Relaxed structures from a DFT study of the reaction Si-H + H2S → Si-SH + H2 of one molecule with one Si-H bond in hydrogenated amorphous silicon nitride (SiN:H) with 20% H (modelled as Si44N62H26)

They can include metastable forms, forms that only their symmetry keeps from distorting, and reference structures, such as a clean host or a free molecule. Many lattices were held, and may come from another functional. Learned potentials proposed many of the starting structures, and made any amorphous part.

A cell of the film with the gas or its products, at a minimum along the reaction's path (28 H, 62 N, 1 S and 44 Si atoms), relaxed in r2SCAN+rVV10:
135
Lattice="11.4759 -0.229 0.0506 -0.2291 11.1888 0.0693 0.0506 0.0698 11.2441" pbc="T T T"
N 0.906 4.012 0.092
N 10.566 1.563 0.296
H 3.002 1.831 0.282
Si 6.834 8.454 0.312
N 8.299 9.404 0.314
N 1.083 6.838 0.501
N 5.576 9.653 0.516
H 0.201 9.333 0.588
H 8.784 3.98 0.702
N 2.836 8.972 0.683
N 9.788 4.141 0.817
N 2.573 1.914 1.2
H 6.144 6.578 1.409
Si 1.511 3.252 1.515
H 5.042 1.138 1.653
N 6.646 7.426 1.652
Si 10.417 1.205 1.939
Si 8.814 9.702 2.002
Si 1.254 6.29 2.116
N 4.663 0.365 2.207
Si 5.511 10.144 2.224
N 1.997 4.713 2.327
N 10.292 10.645 2.342
Si 2.945 0.77 2.449
Si 9.911 4.874 2.378
Si 2.857 8.992 2.425
H 9.097 1.601 2.487
N 0.225 2.411 2.49
N 8.305 5.556 2.699
N 11.095 6.129 2.714
N 9.089 8.187 2.747
N 7.225 10.202 2.834
N 1.836 10.424 2.769
H 4.87 6.315 2.874
Si 7.747 7.152 2.895
H 2.752 4.677 3.009
N 2.223 7.45 2.964
N 4.519 8.976 3.054
Si 0.169 10.426 3.431
Si 10.34 7.404 3.644
N 2.487 1.821 3.773
Si 5.166 7.467 3.755
N 9.782 3.998 3.947
Si 0.815 2.045 4.028
H 4.741 0.792 4.204
Si 8.572 5.16 4.332
N 11.205 8.722 4.344
N 6.805 7.34 4.387
H 7.328 1.688 4.47
N 0.39 0.459 4.616
Si 2.553 7.227 4.624
Si 7.47 10.616 4.554
N 6.864 0.852 4.818
N 9.252 -0.02 4.935
N 9.528 6.531 4.894
H 9.762 10.48 5.021
H 5.447 4.793 5.104
N 4.189 7.104 5.105
N 4.412 0.778 5.172
H 7.445 4.788 5.156
N 0.515 3.251 5.253
N 1.798 5.851 5.347
N 2.093 8.726 5.335
Si 3.081 1.715 5.362
Si 10.335 3.584 5.512
N 3.325 3.367 5.79
Si 1.833 4.202 5.866
Si 0.49 8.807 5.874
N 7.1 9.54 5.908
H 2.787 9.086 5.982
Si 5.766 1.101 6.111
N 8.945 2.672 6.065
Si 7.15 7.829 6.083
Si 4.861 4.014 6.209
Si 0.585 0.393 6.346
Si 9.227 1.006 6.312
Si 9.962 6.412 6.536
N 2.066 1.15 6.613
N 6.013 2.769 6.613
Si 4.373 6.851 6.775
N 0.017 7.401 6.781
N 10.412 4.737 6.869
Si 1.434 6.444 6.935
Si 7.651 3.305 7.08
H 7.531 4.768 7.117
N 8.476 7.131 7.054
N 0.334 9.991 7.056
N 10.721 0.907 7.156
N 5.825 7.603 7.3
N 7.968 0.637 7.404
N 4.379 5.214 7.375
Si 6.861 10.365 7.429
N 2.839 7.338 7.473
N 5.304 11.105 7.484
H 2.313 1.425 7.559
N 1.56 4.701 7.605
H 8.229 7.118 8.044
H 4.227 1.781 8.416
Si 11.252 4.292 8.371
Si 3.202 4.949 8.626
N 7.996 2.918 8.727
Si 0.209 9.746 8.786
Si 4.999 0.628 8.902
Si 10.763 1.075 8.863
Si 5.991 8.177 8.934
N 7.216 9.465 8.866
Si 7.897 1.256 9.029
Si 2.824 7.732 9.123
N 10.897 2.793 9.221
N 0.551 0.205 9.292
H 5.249 3.318 9.277
H 1.8 2.153 9.352
H 2.515 2.358 9.403
H 7.826 3.633 9.425
N 10.124 8.962 9.36
N 11.238 5.447 9.549
H 10.06 7.947 9.489
N 4.354 8.441 9.549
N 9.276 0.378 9.605
N 1.452 8.736 9.563
N 2.578 6.101 9.731
N 6.43 0.952 9.839
H 2.75 11.12 9.845
Si 8.732 9.847 9.87
S 4.358 3.891 10.102
N 3.734 11.062 10.113
N 6.775 7.38 10.239
H 0.742 0.295 10.293
H 6.362 6.5 10.548
Si 1.064 5.684 10.556
H 6.445 0.375 10.684
Si 4.144 9.574 10.884
H 9.959 1.076 10.976
Si 10.875 3.245 10.96
Si 1.333 8.55 11.301

A cell of the film after the reaction, with the volatile product taken out (26 H, 62 N, 1 S and 44 Si atoms), relaxed in r2SCAN+rVV10:
133
Lattice="11.4759 -0.229 0.0506 -0.2291 11.1888 0.0693 0.0506 0.0698 11.2441" pbc="T T T"
N 0.927 4.014 0.091
Si 1.297 8.488 0.062
N 10.584 1.573 0.291
H 2.924 1.764 0.274
Si 6.85 8.465 0.313
N 8.315 9.412 0.314
N 1.094 6.846 0.508
N 5.587 9.657 0.521
H 0.217 9.344 0.592
H 8.804 4.003 0.693
N 2.85 8.975 0.692
N 9.808 4.149 0.821
N 2.565 1.901 1.216
H 6.141 6.597 1.417
Si 1.516 3.253 1.524
H 5.047 1.142 1.675
N 6.658 7.438 1.653
Si 10.423 1.213 1.934
Si 8.828 9.709 2.001
Si 1.265 6.295 2.123
N 4.67 0.364 2.223
Si 5.522 10.144 2.231
N 2.002 4.715 2.336
N 10.304 10.654 2.343
Si 9.921 4.881 2.382
Si 2.869 8.995 2.432
Si 2.95 0.771 2.468
H 9.094 1.602 2.466
N 0.22 2.426 2.497
N 8.315 5.564 2.696
N 11.106 6.136 2.723
N 9.101 8.195 2.748
N 7.238 10.205 2.833
N 1.847 10.425 2.781
H 4.88 6.315 2.876
Si 7.757 7.16 2.894
H 2.757 4.68 3.018
N 2.236 7.455 2.967
N 4.531 8.975 3.065
Si 0.179 10.434 3.435
Si 10.349 7.413 3.648
N 2.489 1.838 3.78
Si 5.174 7.462 3.766
Si 0.814 2.056 4.03
N 9.784 4.008 3.951
H 4.726 0.776 4.227
Si 8.575 5.17 4.331
N 11.211 8.733 4.349
H 7.265 1.667 4.432
N 6.813 7.333 4.387
N 0.4 0.467 4.619
Si 2.564 7.235 4.626
Si 7.488 10.61 4.552
N 6.851 0.824 4.823
N 9.262 0.002 4.923
N 9.529 6.544 4.896
H 9.779 10.51 5.008
N 4.197 7.09 5.117
N 4.395 0.788 5.194
H 5.48 4.813 5.185
H 7.449 4.794 5.157
N 0.511 3.265 5.252
N 1.792 5.869 5.338
N 2.103 8.732 5.337
Si 3.079 1.744 5.374
Si 10.33 3.593 5.516
N 3.326 3.398 5.791
Si 1.824 4.222 5.855
Si 0.499 8.823 5.877
N 7.156 9.522 5.905
H 2.797 9.093 5.985
Si 5.763 1.073 6.122
N 8.941 2.679 6.066
Si 7.166 7.814 6.084
Si 0.593 0.409 6.349
Si 9.233 1.016 6.308
Si 4.864 4.012 6.257
Si 9.964 6.419 6.537
N 2.055 1.195 6.624
N 6.007 2.745 6.634
Si 4.38 6.839 6.794
N 0.015 7.418 6.781
N 10.399 4.746 6.872
Si 1.433 6.468 6.923
Si 7.646 3.3 7.084
H 7.502 4.762 7.113
N 8.477 7.115 7.065
N 0.363 10.009 7.062
N 10.724 0.915 7.155
N 5.838 7.595 7.301
N 7.977 0.633 7.397
N 4.375 5.205 7.438
Si 6.903 10.342 7.421
N 2.843 7.347 7.47
N 5.331 11.033 7.457
H 2.308 1.441 7.577
N 1.53 4.732 7.585
H 8.223 7.077 8.052
H 4.179 1.642 8.283
Si 11.242 4.31 8.371
Si 3.113 4.922 8.605
N 8.019 2.922 8.727
Si 0.244 9.778 8.794
Si 4.993 0.568 8.853
Si 10.787 1.097 8.862
Si 6.009 8.173 8.935
N 7.247 9.455 8.867
Si 7.903 1.256 9.017
Si 2.835 7.731 9.123
N 10.918 2.808 9.218
H 4.989 3.26 9.229
N 0.601 0.25 9.285
H 7.78 3.615 9.427
N 10.16 8.994 9.368
H 10.104 7.977 9.49
N 9.29 0.39 9.602
N 11.237 5.451 9.564
N 4.371 8.428 9.555
N 1.472 8.75 9.568
N 2.576 6.104 9.723
N 6.412 0.957 9.789
H 2.757 11.103 9.839
Si 8.754 9.858 9.872
S 3.896 3.504 9.97
N 3.742 11.042 10.101
N 6.792 7.382 10.245
H 0.788 0.353 10.287
Si 1.071 5.694 10.563
H 6.373 6.512 10.569
H 6.409 0.45 10.676
Si 4.157 9.567 10.888
H 9.974 1.09 10.971
Si 10.893 3.256 10.956

A cell of the film after the reaction, with the volatile product taken out (26 H, 62 N, 1 S and 44 Si atoms), relaxed in r2SCAN+rVV10:
133
Lattice="11.4759 -0.229 0.0506 -0.2291 11.1888 0.0693 0.0506 0.0698 11.2441" pbc="T T T"
N 0.879 4.03 0.123
Si 1.299 8.488 0.061
N 10.568 1.568 0.305
H 2.852 1.751 0.254
Si 6.849 8.466 0.311
N 8.314 9.414 0.313
N 1.102 6.846 0.505
N 5.586 9.661 0.517
H 0.216 9.341 0.589
H 8.766 4.015 0.687
N 2.851 8.985 0.687
N 9.771 4.15 0.815
N 2.547 1.906 1.212
H 6.143 6.598 1.416
Si 1.486 3.251 1.534
H 5.029 1.126 1.63
N 6.657 7.441 1.652
Si 10.408 1.209 1.947
Si 8.823 9.707 2.004
Si 1.26 6.293 2.12
N 4.661 0.364 2.206
Si 5.518 10.146 2.228
N 2.01 4.713 2.326
N 10.299 10.651 2.35
Si 9.906 4.876 2.379
Si 2.867 8.997 2.429
Si 2.943 0.771 2.459
H 9.08 1.594 2.483
N 0.203 2.425 2.511
N 8.304 5.563 2.702
N 11.099 6.129 2.715
N 9.098 8.192 2.749
N 7.234 10.203 2.837
N 1.842 10.425 2.777
H 4.879 6.319 2.879
Si 7.752 7.161 2.898
H 2.741 4.67 3.034
N 2.232 7.455 2.964
N 4.527 8.977 3.063
Si 0.175 10.43 3.437
Si 10.347 7.408 3.647
N 2.486 1.838 3.773
Si 5.17 7.467 3.769
Si 0.811 2.05 4.037
N 9.776 4.003 3.953
H 4.741 0.797 4.205
Si 8.57 5.168 4.335
N 11.211 8.728 4.348
N 6.809 7.339 4.39
H 7.312 1.68 4.457
N 0.403 0.461 4.624
Si 2.56 7.234 4.625
Si 7.484 10.612 4.557
N 6.867 0.84 4.821
N 9.265 -0.015 4.936
N 9.528 6.54 4.894
H 9.776 10.485 5.021
N 4.192 7.093 5.119
N 4.409 0.788 5.172
H 5.468 4.827 5.173
H 7.445 4.793 5.162
N 0.511 3.261 5.255
N 1.79 5.865 5.337
N 2.101 8.731 5.338
Si 3.088 1.739 5.363
Si 10.329 3.592 5.518
N 3.329 3.392 5.786
Si 1.826 4.218 5.853
Si 0.497 8.819 5.877
N 7.121 9.532 5.909
H 2.795 9.088 5.988
Si 5.768 1.094 6.109
N 8.953 2.672 6.084
Si 7.154 7.823 6.087
Si 4.867 4.016 6.248
Si 9.246 1.007 6.318
Si 0.605 0.403 6.353
Si 9.96 6.421 6.536
N 2.076 1.179 6.62
N 6.018 2.76 6.608
Si 4.372 6.831 6.795
N 0.012 7.415 6.778
N 10.4 4.748 6.872
Si 1.426 6.46 6.926
Si 7.649 3.302 7.09
H 7.514 4.765 7.113
N 8.476 7.129 7.06
N 0.366 10.004 7.064
N 10.743 0.917 7.16
N 5.829 7.59 7.304
N 7.998 0.622 7.407
N 4.365 5.197 7.431
Si 6.887 10.359 7.428
N 2.835 7.337 7.477
N 5.328 11.091 7.475
H 2.315 1.452 7.569
N 1.53 4.721 7.582
H 8.226 7.098 8.049
H 4.261 1.761 8.346
Si 11.24 4.309 8.373
Si 3.112 4.893 8.602
N 7.999 2.927 8.741
Si 0.248 9.771 8.795
Si 5.029 0.629 8.889
Si 10.801 1.095 8.868
Si 6.005 8.173 8.935
N 7.236 9.459 8.867
Si 7.92 1.255 9.024
Si 2.84 7.716 9.13
N 10.915 2.81 9.228
N 0.614 0.243 9.29
H 7.557 3.542 9.419
N 10.161 8.988 9.369
N 11.255 5.474 9.542
H 10.107 7.972 9.495
N 9.308 0.386 9.603
N 4.368 8.431 9.555
N 1.475 8.737 9.567
N 2.607 6.076 9.742
N 6.454 0.942 9.832
H 2.774 11.111 9.804
S 3.875 3.405 9.93
Si 8.756 9.857 9.87
N 3.753 11.063 10.093
N 6.795 7.384 10.243
H 0.799 0.339 10.292
Si 1.067 5.689 10.564
H 6.401 6.502 10.564
H 6.465 0.365 10.676
H 3.575 4.236 10.946
Si 4.157 9.58 10.879
H 9.971 1.074 10.979
Si 10.863 3.249 10.969

A cell of the film with the gas or its products, at a minimum along the reaction's path (28 H, 62 N, 1 S and 44 Si atoms), relaxed in r2SCAN+rVV10:
135
Lattice="11.0636 -0.2972 -0.3035 -0.2843 11.68 0.162 -0.305 0.1654 11.3436" pbc="T T T"
N 9.324 0.87 0.202
Si 2.902 8.045 0.407
N 4.584 8.677 0.416
N 1.005 0.357 0.736
N 6.235 4.676 0.659
N 6.451 0.058 0.843
N 1.382 5.188 0.765
Si 4.85 0.941 0.948
N 10.369 3.378 1.009
Si 0.945 3.575 1.022
Si 1.713 10.656 1.042
H 9.906 4.272 1.112
Si 6.738 3.041 1.172
H 5.442 5.007 1.215
Si 10.497 8.066 1.245
H 9.142 8.601 1.442
Si 9.566 1.99 1.503
N 3.313 11.469 1.504
H 7.064 9.052 1.705
H 8.972 10.516 1.874
N 2.338 7.409 2.011
N 0.535 9.633 2.02
N 5.479 2.215 2.094
N 10.624 6.59 2.12
Si 4.925 8.712 2.144
N 1.923 2.667 2.155
N 8.153 2.702 2.166
Si 1.136 6.135 2.189
Si 1.177 1.114 2.328
N 6.444 9.362 2.469
Si 6.783 11.058 2.508
N 10.676 1.181 2.613
H 7.69 5.344 2.558
H 4.949 7.303 2.618
N 8.446 11.068 2.551
H 3.744 4.236 3.244
N 3.7 9.451 3.219
Si 3.254 11.15 3.187
N 8.372 5.171 3.302
H 7.814 8.143 3.3
Si 9.81 0.054 3.525
Si 2.392 3.667 3.474
N 1.259 5.003 3.544
Si 9.493 6.449 3.467
N 1.575 11.507 3.513
Si 2.641 8.123 3.606
Si 5.812 1.682 3.739
Si 8.451 3.505 3.747
Si 0.587 10.091 3.663
N 6.733 0.195 3.819
N 8.678 7.908 3.799
N 4.258 0.699 3.889
N 10.285 10.299 4.184
H 3.266 7.103 4.47
N 1.238 8.717 4.47
N 7.193 2.743 4.627
N 10.01 3.417 4.625
N 10.544 6.19 4.794
Si 9.131 9.178 4.836
N 2.351 2.705 4.913
N 9.208 0.734 4.984
Si 0.208 4.961 4.965
Si 3.55 1.484 5.171
Si 7.667 -0.063 5.271
H 4.843 3.431 5.318
H 6.897 9.357 5.282
N 5.003 2.425 5.412
N 7.724 9.932 5.457
Si 0.312 7.87 5.689
Si 9.959 2.103 5.786
N 10.123 8.552 6.087
Si 6.596 2.303 6.205
N 1.239 4.798 6.347
Si 1.82 3.209 6.488
H -0.101 11.516 6.499
N 3.269 0.585 6.591
N 6.84 0.574 6.684
H 8.934 6.879 6.739
H 2.538 11.35 6.743
N 0.449 2.249 6.918
H 9.001 2.399 6.884
N 1.371 7.461 6.925
H 1.814 9.939 6.878
S 8.267 5.791 7.18
H 6.775 3.238 7.313
N 3.249 3.141 7.516
Si 10.152 9.531 7.515
N -0.25 11.389 7.5
Si 1.54 5.929 7.604
H 7.847 9.209 7.631
Si 1.689 8.848 7.858
Si 3.513 1.462 8.025
N 3.244 5.934 8.085
H 7.617 6.501 8.117
Si 0.541 1.101 8.223
N 8.596 9.485 8.26
H 4.713 9.686 8.274
Si 6.304 0.011 8.362
Si 3.69 4.386 8.636
N 5.15 1.339 8.678
N 3.158 8.672 8.682
H 9.501 1.053 8.796
N 0.303 9.143 8.822
N 5.415 10.047 8.924
N 2.114 1.289 9.064
N 0.679 5.688 9.09
H -0.337 5.75 9.071
N 10.457 1.059 9.166
N 5.282 4.203 9.288
Si 3.632 7.122 9.268
H 3.127 9.382 9.427
N 7.583 -0.021 9.563
N 5.275 7.096 9.832
Si 8.206 10.105 9.802
Si 5.332 2.568 9.942
N 2.714 4.17 10.014
H 7.425 5.607 10.055
H 0.111 2.796 10.274
Si 5.98 5.481 10.318
Si 2.384 2.5 10.36
Si 5.518 8.83 10.357
Si 1.692 5.48 10.504
Si 0.026 9.362 10.456
N 9.817 10.297 10.483
N 2.612 6.92 10.643
Si 10.381 0.292 10.742
H 10.542 6.788 10.721
N 7.169 9.079 10.776
N 6.717 2.454 10.928
N 10.364 7.758 10.947
N 3.976 2.065 10.967
N 0.845 2.847 10.99
Si 7.378 0.847 11.062
H 7.668 8.264 11.136
N 1.633 9.63 11.17

A cell of the film with the gas or its products, at a minimum along the reaction's path (28 H, 62 N, 1 S and 44 Si atoms), relaxed in r2SCAN+rVV10:
135
Lattice="11.0636 -0.2972 -0.3035 -0.2843 11.68 0.162 -0.305 0.1654 11.3436" pbc="T T T"
N 9.36 0.87 0.215
Si 2.941 8.038 0.43
N 4.622 8.665 0.435
N 6.324 4.689 0.644
N 1.044 0.344 0.758
N 1.415 5.182 0.778
N 6.484 0.06 0.861
Si 4.883 0.944 0.967
N 10.408 3.375 1.035
Si 0.981 3.567 1.041
H 9.945 4.269 1.139
Si 1.75 10.646 1.066
Si 6.783 3.044 1.178
H 5.572 5.079 1.218
Si 10.531 8.066 1.275
Si 9.605 1.983 1.52
H 9.177 8.601 1.47
N 3.352 11.463 1.523
H 7.09 9.058 1.703
H 9.005 10.513 1.886
N 2.375 7.399 2.031
N 0.575 9.625 2.047
N 5.519 2.226 2.104
N 10.66 6.582 2.141
N 1.961 2.659 2.171
N 8.191 2.7 2.178
Si 1.173 6.127 2.209
Si 4.962 8.705 2.168
Si 1.215 1.105 2.349
N 6.481 9.359 2.479
Si 6.817 11.053 2.526
N 10.714 1.172 2.63
H 7.723 5.34 2.585
H 4.987 7.295 2.64
N 8.481 11.067 2.563
N 3.731 9.443 3.238
Si 3.293 11.145 3.207
H 3.781 4.232 3.257
N 8.399 5.168 3.335
H 7.853 8.147 3.317
Si 9.845 0.045 3.54
Si 2.432 3.661 3.489
Si 9.53 6.444 3.487
N 1.614 11.498 3.536
N 1.296 4.996 3.562
Si 2.672 8.115 3.63
Si 0.623 10.083 3.691
N 6.769 0.196 3.833
Si 5.853 1.686 3.75
Si 8.491 3.495 3.76
N 8.714 7.902 3.818
N 4.298 0.702 3.898
N 10.316 10.29 4.205
H 3.3 7.094 4.489
N 1.266 8.703 4.496
N 7.233 2.739 4.641
N 10.049 3.406 4.637
N 10.569 6.172 4.821
N 2.388 2.696 4.924
Si 9.163 9.169 4.866
N 9.239 0.729 4.995
Si 0.244 4.951 4.983
Si 3.593 1.482 5.185
Si 7.699 -0.07 5.287
H 4.886 3.438 5.339
N 5.042 2.428 5.427
H 6.956 9.312 5.454
N 7.768 9.935 5.485
Si 0.331 7.856 5.717
Si 9.997 2.088 5.796
H 7.579 6.431 6.132
S 6.241 6.572 6.094
N 10.15 8.535 6.113
Si 6.634 2.304 6.218
N 1.278 4.784 6.366
Si 1.855 3.191 6.499
H -0.082 11.485 6.523
N 3.311 0.574 6.601
N 6.875 0.574 6.702
H 2.594 11.333 6.744
N 0.488 2.226 6.925
H 9.045 2.393 6.897
N 1.398 7.451 6.949
H 1.839 9.934 6.902
H 6.826 3.249 7.319
H 6.141 6.697 7.432
N 3.285 3.122 7.524
Si 10.173 9.505 7.538
N -0.234 11.368 7.525
Si 1.583 5.919 7.617
H 7.878 9.106 7.702
Si 1.718 8.841 7.878
Si 3.546 1.447 8.038
N 3.289 5.927 8.091
Si 0.569 1.083 8.235
N 8.625 9.45 8.299
H 4.757 9.673 8.284
Si 6.341 0.005 8.378
Si 3.717 4.372 8.638
N 5.181 1.327 8.698
N 3.19 8.661 8.696
H 9.533 1.016 8.805
N 0.332 9.121 8.847
N 5.449 10.04 8.941
N 2.145 1.272 9.075
N 0.701 5.695 9.106
H -0.202 6.164 9.14
N 10.488 1.051 9.176
N 5.298 4.192 9.305
Si 3.664 7.114 9.284
H 3.17 9.376 9.436
N 7.617 -0.03 9.582
N 5.313 7.092 9.833
Si 8.24 10.096 9.83
H 7.465 5.604 9.941
Si 5.356 2.558 9.958
N 2.701 4.156 9.99
H 0.157 2.865 10.277
Si 6.036 5.474 10.292
Si 2.403 2.484 10.368
Si 5.552 8.828 10.374
Si 1.723 5.481 10.517
Si 0.058 9.358 10.481
N 9.853 10.295 10.506
N 2.656 6.91 10.666
Si 10.424 0.297 10.757
N 7.2 9.076 10.806
N 6.747 2.449 10.936
N 3.998 2.069 10.985
N 0.865 2.819 11.017
N 10.391 7.754 10.974
Si 7.413 0.843 11.078
H -0.461 7.077 11.101
H 7.696 8.257 11.161
N 1.668 9.619 11.193

A cell of the film with the gas or its products, at a minimum along the reaction's path (28 H, 62 N, 1 S and 44 Si atoms), relaxed in r2SCAN+rVV10:
135
Lattice="11.0636 -0.2972 -0.3035 -0.2843 11.68 0.162 -0.305 0.1654 11.3436" pbc="T T T"
N 9.343 0.891 0.091
Si 2.918 8.032 0.314
N 4.604 8.668 0.319
N 6.264 4.666 0.497
N 6.464 0.073 0.74
N 1.03 0.34 0.652
N 1.427 5.16 0.677
Si 4.857 0.951 0.855
N 10.38 3.391 0.9
Si 0.963 3.56 0.933
Si 1.746 10.651 0.953
Si 6.756 3.044 1.063
H 9.96 4.285 1.124
H 5.491 5.048 1.05
H 7.332 6.555 1.084
Si 10.573 8.048 1.167
H 7.673 7.169 1.345
H 9.212 8.594 1.298
Si 9.585 1.995 1.402
N 3.338 11.464 1.417
H 7.062 9.082 1.589
H 8.984 10.525 1.755
N 2.356 7.396 1.92
N 0.591 9.62 1.94
N 5.496 2.229 1.993
N 10.637 6.571 2.047
Si 4.939 8.711 2.049
N 1.943 2.65 2.057
N 8.17 2.712 2.063
Si 1.151 6.12 2.087
Si 1.193 1.101 2.241
N 6.453 9.377 2.367
Si 6.796 11.068 2.404
N 8.46 11.075 2.435
N 10.69 1.178 2.513
H 4.972 7.304 2.527
H 7.599 5.385 2.645
H 3.761 4.228 3.14
N 3.711 9.443 3.127
Si 3.274 11.144 3.099
H 7.837 8.157 3.197
N 8.366 5.168 3.28
Si 9.821 0.047 3.419
Si 2.411 3.658 3.372
N 1.276 4.99 3.449
Si 9.503 6.442 3.393
N 1.596 11.504 3.435
Si 2.651 8.113 3.515
Si 5.829 1.687 3.639
Si 0.611 10.086 3.583
N 6.75 0.201 3.715
Si 8.469 3.494 3.658
N 8.692 7.908 3.704
N 4.281 0.701 3.788
N 10.294 10.292 4.079
H 3.282 7.097 4.379
N 1.25 8.705 4.388
N 7.205 2.739 4.529
N 10.035 3.403 4.517
N 10.556 6.176 4.716
N 2.369 2.695 4.807
Si 9.145 9.171 4.75
N 9.219 0.73 4.877
Si 0.227 4.954 4.873
Si 3.568 1.477 5.072
Si 7.68 -0.062 5.17
H 4.846 3.43 5.227
H 6.91 9.361 5.184
N 5.016 2.425 5.317
N 7.736 9.935 5.355
Si 0.312 7.859 5.608
Si 9.979 2.091 5.678
N 10.133 8.546 5.997
Si 6.609 2.304 6.107
N 1.259 4.786 6.258
Si 1.832 3.192 6.379
H -0.095 11.487 6.397
N 3.287 0.568 6.487
N 6.852 0.578 6.586
H 2.561 11.331 6.631
N 0.468 2.227 6.8
H 9.023 2.396 6.777
N 1.378 7.456 6.839
H 1.827 9.935 6.793
H 6.799 3.256 7.205
N 3.257 3.115 7.404
Si 10.158 9.514 7.421
N -0.252 11.374 7.399
Si 1.556 5.924 7.509
H 7.865 9.103 7.588
Si 1.7 8.842 7.769
Si 3.515 1.443 7.923
N 3.268 5.924 7.973
Si 0.541 1.089 8.112
N 8.609 9.463 8.179
H 4.71 9.695 8.182
Si 6.312 0.012 8.263
Si 3.662 4.365 8.524
N 5.149 1.329 8.586
N 3.169 8.659 8.592
H 9.503 0.978 8.665
N 0.311 9.131 8.733
N 5.418 10.052 8.827
N 10.454 1.066 9.037
N 2.115 1.268 8.959
N 0.662 5.735 8.998
H -0.136 6.365 9.058
N 5.237 4.187 9.196
Si 3.654 7.108 9.164
H 3.136 9.362 9.343
N 7.597 -0.008 9.455
S 8.04 5.674 9.567
N 5.305 7.093 9.719
Si 8.229 10.128 9.704
Si 5.314 2.557 9.848
N 2.614 4.146 9.851
H 0.166 3.009 10.142
H 8.421 4.49 10.094
Si 5.986 5.473 10.153
Si 2.356 2.476 10.254
Si 5.534 8.841 10.257
Si 1.68 5.508 10.406
Si 0.058 9.383 10.37
N 9.842 10.325 10.37
H 9.882 7.074 10.52
Si 10.422 0.336 10.629
N 2.662 6.901 10.557
N 7.182 9.114 10.677
N 6.717 2.455 10.816
N 3.957 2.075 10.876
N 0.802 2.782 10.912
Si 7.396 0.854 10.956
H 7.661 8.299 11.056
N 1.664 9.634 11.077
N -0.476 8.005 11.202

A cell of the film after the reaction, with the volatile product taken out (26 H, 62 N, 1 S and 44 Si atoms), relaxed in r2SCAN+rVV10:
133
Lattice="11.0636 -0.2972 -0.3035 -0.2843 11.68 0.162 -0.305 0.1654 11.3436" pbc="T T T"
N 9.337 0.886 0.095
Si 2.912 8.035 0.315
N 4.597 8.672 0.32
N 6.31 4.692 0.514
N 6.458 0.071 0.744
N 1.02 0.341 0.653
N 1.427 5.16 0.68
Si 4.853 0.953 0.856
N 10.373 3.388 0.889
Si 0.96 3.561 0.932
Si 1.736 10.653 0.956
Si 6.757 3.049 1.066
H 5.598 5.13 1.105
H 9.965 4.279 1.151
Si 10.564 8.042 1.159
H 9.185 8.549 1.284
Si 9.582 1.993 1.401
N 3.331 11.467 1.417
H 7.068 9.06 1.606
H 8.981 10.515 1.761
N 2.355 7.399 1.921
N 0.572 9.621 1.938
N 5.493 2.234 1.993
N 10.644 6.572 2.043
Si 4.933 8.711 2.05
N 1.937 2.65 2.06
N 8.168 2.704 2.064
Si 1.154 6.12 2.087
Si 1.187 1.102 2.241
H 7.736 5.335 2.432
N 6.45 9.369 2.371
Si 6.792 11.063 2.406
N 8.456 11.067 2.44
N 10.685 1.179 2.516
H 4.969 7.301 2.522
H 3.756 4.227 3.143
N 3.706 9.444 3.128
Si 3.269 11.146 3.098
N 8.386 5.168 3.205
H 7.84 8.15 3.183
Si 9.816 0.047 3.421
Si 2.406 3.658 3.375
Si 9.509 6.446 3.382
N 1.59 11.501 3.431
N 1.27 4.99 3.45
Si 2.646 8.115 3.517
Si 5.826 1.69 3.638
Si 8.466 3.501 3.648
Si 0.602 10.083 3.582
N 6.747 0.203 3.716
N 8.693 7.908 3.698
N 4.276 0.702 3.787
N 10.29 10.293 4.085
H 3.279 7.099 4.381
N 1.242 8.704 4.387
N 7.204 2.749 4.528
N 10.023 3.41 4.523
N 10.546 6.175 4.716
Si 9.139 9.171 4.749
N 2.365 2.694 4.811
N 9.214 0.731 4.879
Si 0.221 4.955 4.874
Si 3.566 1.478 5.074
Si 7.676 -0.062 5.172
H 4.844 3.43 5.226
H 6.903 9.362 5.18
N 5.015 2.425 5.317
N 7.73 9.934 5.356
Si 0.304 7.859 5.61
Si 9.971 2.093 5.681
N 10.125 8.546 5.999
Si 6.609 2.308 6.106
N 1.256 4.787 6.257
Si 1.83 3.194 6.383
H -0.108 11.491 6.4
N 3.286 0.57 6.49
N 6.85 0.58 6.588
H 2.557 11.334 6.635
N 0.462 2.231 6.804
H 9.017 2.396 6.781
N 1.372 7.456 6.84
H 1.822 9.936 6.79
H 6.796 3.259 7.205
N 3.259 3.12 7.407
Si 10.15 9.515 7.423
N -0.262 11.377 7.401
Si 1.554 5.924 7.51
H 7.858 9.098 7.594
Si 1.696 8.844 7.767
Si 3.515 1.447 7.926
N 3.266 5.927 7.973
Si 0.538 1.09 8.115
N 8.602 9.457 8.187
H 4.715 9.69 8.183
Si 6.311 0.013 8.266
Si 3.667 4.371 8.529
N 5.149 1.332 8.589
N 3.167 8.661 8.589
H 9.501 0.984 8.671
N 0.308 9.137 8.732
N 5.418 10.051 8.831
N 10.452 1.063 9.045
N 2.113 1.271 8.96
N 0.661 5.728 8.998
H -0.15 6.34 9.057
N 5.242 4.196 9.21
Si 3.649 7.111 9.166
H 3.135 9.367 9.338
N 7.591 -0.015 9.464
S 8.044 5.7 9.562
N 5.3 7.097 9.725
Si 8.22 10.118 9.714
Si 5.315 2.561 9.851
N 2.62 4.151 9.856
H 0.153 2.973 10.148
H 8.452 4.545 10.131
Si 5.995 5.486 10.167
Si 2.357 2.481 10.254
Si 5.526 8.841 10.264
Si 1.679 5.507 10.408
Si 0.057 9.381 10.369
N 9.834 10.317 10.376
H 9.882 7.075 10.509
Si 10.411 0.325 10.633
N 2.653 6.905 10.556
N 7.173 9.102 10.694
N 6.714 2.457 10.821
N 3.957 2.077 10.877
N 0.809 2.788 10.912
Si 7.389 0.854 10.962
H 7.65 8.283 11.075
N 1.658 9.637 11.08
N -0.474 8 11.196
